Relaxed structures: Im-3m V(110) on P-6m2 WC(11-20)

9 cells of V(110) on 4 of WC(11-20), with [1-13] along [1-100]; the film is strained by +2.9% and −1.9% in the plane and +0.0% along its normal. The learned potential PET-MAD placed the film on the substrate, for up to three pairs of terminations. DFT then relaxed up to 6 Å on each side of the interface, with the rest of the substrate held and the rest of the film rigid, and the same atoms of each slab alone.

The interface (C32V54W32), relaxed in r2SCAN+rVV10:
118
Lattice="0 5.0315 0 -11.3315 0 0 0 0 35.84" pbc="T T F"
C -9.914 0.961 6.821
C -7.081 0.961 6.821
C -4.248 0.961 6.821
C -1.416 0.961 6.821
W -8.499 2.423 6.788
W -5.666 2.423 6.788
W -2.833 2.423 6.788
W 0 2.423 6.788
W -8.498 0.006 8.085
W -5.665 0.006 8.085
W -2.832 0.006 8.085
W 0.001 0.006 8.085
C -9.916 3.365 8.116
C -7.083 3.365 8.116
C -4.25 3.365 8.116
C -1.417 3.365 8.116
C -9.917 0.836 9.586
C -7.084 0.836 9.586
C -4.251 0.836 9.586
C -1.418 0.836 9.586
W -8.499 2.526 9.586
W -5.666 2.526 9.586
W -2.833 2.526 9.586
W 0 2.526 9.586
W -8.498 0 11.03
W -5.665 0 11.03
W -2.832 0 11.03
W 0.001 0 11.03
C -9.917 3.351 11.035
C -7.084 3.351 11.035
C -4.252 3.351 11.035
C -1.419 3.351 11.035
C -9.916 0.84 12.477
C -7.082 0.844 12.475
C -4.249 0.847 12.476
C -1.415 0.842 12.478
W -8.5 2.514 12.496
W -5.667 2.52 12.49
W -2.832 2.519 12.494
W 0.001 2.512 12.498
W -5.663 0.008 13.91
W -2.831 0.002 13.909
C -7.084 3.348 13.948
W -8.501 5.023 13.905
W -0.001 5.016 13.91
C -9.912 3.329 13.973
C -1.415 3.34 13.963
C -4.248 3.361 13.952
C -9.919 0.829 15.366
C -1.403 0.84 15.36
C -7.09 0.868 15.356
C -4.246 0.865 15.371
W -5.67 2.536 15.42
W -2.84 2.533 15.437
W -8.502 2.506 15.464
W -0.004 2.492 15.461
W -2.806 0.005 16.737
W -11.291 4.929 16.736
W -8.485 4.971 16.713
W -5.695 0.022 16.752
C -6.996 3.385 16.832
C -1.467 3.308 16.985
C -4.239 3.42 16.955
C -9.875 3.239 17.093
V -2.978 2.365 18.309
V -0.382 2.075 18.367
V -5.638 2.658 18.371
V -9.278 1.531 18.586
V -7.9 3.543 18.707
V -1.526 4.566 18.864
V -4.273 4.804 18.856
V -6.878 0.743 18.977
V -10.245 4.268 18.954
V -2.325 1.04 20.718
V -4.798 1.544 20.729
V -11.161 0.598 20.811
V -9.836 2.763 20.845
V -0.983 3.284 20.768
V -3.468 3.753 20.765
V -7.321 2.234 20.862
V -5.995 4.348 20.877
V -8.586 5.017 20.909
V -2.907 2.432 22.833
V -4.136 0.203 22.886
V -6.664 0.784 22.925
V -9.227 1.375 22.903
V -0.43 1.924 22.857
V -5.374 2.999 22.891
V -7.911 3.587 22.927
V -10.474 4.17 22.912
V -1.659 4.7 22.879
V -11.087 0.502 24.978
V -2.273 1.061 24.978
V -4.792 1.62 24.978
V -7.31 2.179 24.978
V -9.828 2.738 24.978
V -1.014 3.297 24.978
V -3.532 3.856 24.978
V -6.051 4.415 24.978
V -8.569 4.974 24.978
V -4.159 0.219 27.112
V -6.677 0.778 27.112
V -9.195 1.337 27.112
V -0.382 1.897 27.112
V -2.9 2.456 27.112
V -5.418 3.015 27.112
V -7.936 3.574 27.112
V -10.454 4.133 27.112
V -1.641 4.692 27.112
V -11.082 0.498 29.068
V -2.268 1.057 29.068
V -4.786 1.616 29.068
V -7.304 2.175 29.068
V -9.822 2.734 29.068
V -1.009 3.293 29.068
V -3.527 3.852 29.068
V -6.045 4.411 29.068
V -8.563 4.97 29.068

The strained slab of Im-3m V(110) alone (V54), relaxed in r2SCAN+rVV10:
54
Lattice="0 5.0315 0 -11.3315 0 0 0 0 24" pbc="T T F"
V -4.165 0.206 6.9
V -6.684 0.765 6.9
V -9.202 1.325 6.9
V -0.388 1.884 6.9
V -2.907 2.443 6.9
V -5.425 3.002 6.9
V -7.943 3.561 6.9
V -10.461 4.12 6.9
V -1.647 4.679 6.9
V -11.091 0.487 8.861
V -2.277 1.046 8.861
V -4.796 1.605 8.861
V -7.314 2.164 8.861
V -9.832 2.723 8.861
V -1.018 3.282 8.861
V -3.537 3.841 8.861
V -6.055 4.4 8.861
V -8.573 4.959 8.861
V -4.167 0.208 10.979
V -6.685 0.767 10.979
V -9.203 1.326 10.979
V -0.39 1.885 10.979
V -2.908 2.444 10.979
V -5.426 3.003 10.979
V -7.944 3.562 10.979
V -10.462 4.121 10.979
V -1.649 4.68 10.979
V -11.091 0.487 13.04
V -2.278 1.046 13.04
V -4.796 1.605 13.04
V -7.314 2.164 13.04
V -9.832 2.723 13.04
V -1.019 3.282 13.04
V -3.537 3.841 13.04
V -6.055 4.4 13.04
V -8.573 4.959 13.04
V -4.163 0.204 15.174
V -6.681 0.763 15.174
V -9.199 1.322 15.174
V -0.386 1.881 15.174
V -2.904 2.44 15.174
V -5.422 2.999 15.174
V -7.94 3.558 15.174
V -10.459 4.117 15.174
V -1.645 4.676 15.174
V -11.086 0.482 17.13
V -2.273 1.041 17.13
V -4.791 1.601 17.13
V -7.309 2.159 17.13
V -9.827 2.719 17.13
V -1.014 3.278 17.13
V -3.532 3.837 17.13
V -6.05 4.396 17.13
V -8.568 4.955 17.13
